Relaxed point defects in Hg2CdTe2S (Cmc21)

Each is one defect in a periodic cell, named by the atoms that it adds and removes. Nearby atoms may have rearranged, and its site needn't be the most stable one. Unless it was free, the lattice is the bulk crystal's, which may come from another functional.

One interstitial Zn atom (Cd12Hg24S12Te24Zn), relaxed in r2SCAN+rVV10 with the lattice free:
73
Lattice="-13.3638 -0.019 0.0159 -0.0176 -0.0092 14.6307 -20.0029 11.5274 -21.9299" pbc="T T T"
Cd -26.683 10.431 -18.52
Hg -17.916 10.153 -18.203
Hg -22.096 10.133 -18.138
Cd -20.067 8.779 -14.786
Hg -24.539 9.034 -14.531
Hg -28.765 9.074 -14.522
Te -17.855 10.214 -13.728
S -26.658 10.322 -13.734
Te -22.163 10.427 -13.675
Hg -22.336 7.637 -12.33
Cd -19.929 6.642 -11.193
Cd -26.65 10.426 -11.197
Hg -15.502 6.337 -10.928
Zn -22.01 10.107 -10.933
Hg -17.901 10.248 -10.893
Hg -11.274 6.292 -10.727
Te -28.843 9.012 -10.085
S -20.068 9.026 -10.114
Te -24.408 9.077 -10.077
Cd -13.343 4.943 -7.563
Cd -20.063 8.826 -7.585
Hg -28.812 9.098 -7.253
Hg -22.155 5.18 -7.167
Hg -17.986 5.311 -7.198
Hg -24.602 9.09 -7.25
Te -15.508 6.408 -6.478
Te -11.212 6.41 -6.425
S -20.081 6.548 -6.426
Te -17.884 10.217 -6.41
S -26.707 10.329 -6.425
Te -22.187 10.199 -6.347
Cd -13.394 2.708 -3.924
Cd -20.02 6.622 -3.88
Hg -15.467 6.348 -3.657
Hg -4.491 2.347 -3.644
Hg -8.729 2.452 -3.589
Hg -11.261 6.279 -3.589
S -13.395 5.018 -2.864
Te -17.851 5.079 -2.888
Te -22.176 5.147 -2.768
S -20.017 8.879 -2.71
Te -28.859 8.99 -2.735
Te -24.55 8.966 -2.73
Cd -13.468 4.848 -0.355
Cd -6.663 1.096 -0.244
Hg -17.879 5.25 -0.099
Hg -15.474 1.304 0.037
Hg -11.226 1.383 0.106
Hg -22.186 5.204 0.058
S -13.383 2.608 0.827
Te -4.497 2.571 0.805
S -19.946 6.403 0.814
Te -8.81 2.537 0.925
Te -11.352 6.285 0.872
Te -15.504 6.374 0.875
Cd -13.376 2.777 3.353
Hg -4.616 2.459 3.612
Hg -8.813 2.431 3.769
S -6.674 1.193 4.513
Te -15.535 1.332 4.484
Te -11.257 1.311 4.548
S -13.413 5.041 4.526
Te -22.164 5.093 4.639
Te -17.895 5.127 4.578
Cd -6.667 1.065 7.049
Hg -15.502 1.532 7.283
Hg -11.278 1.358 7.386
Te -8.836 2.485 8.217
Te -4.572 2.6 8.169
S -13.359 2.659 8.175
Te -2.121 1.124 11.808
S -6.658 1.186 11.848
Te -11.202 1.37 11.894
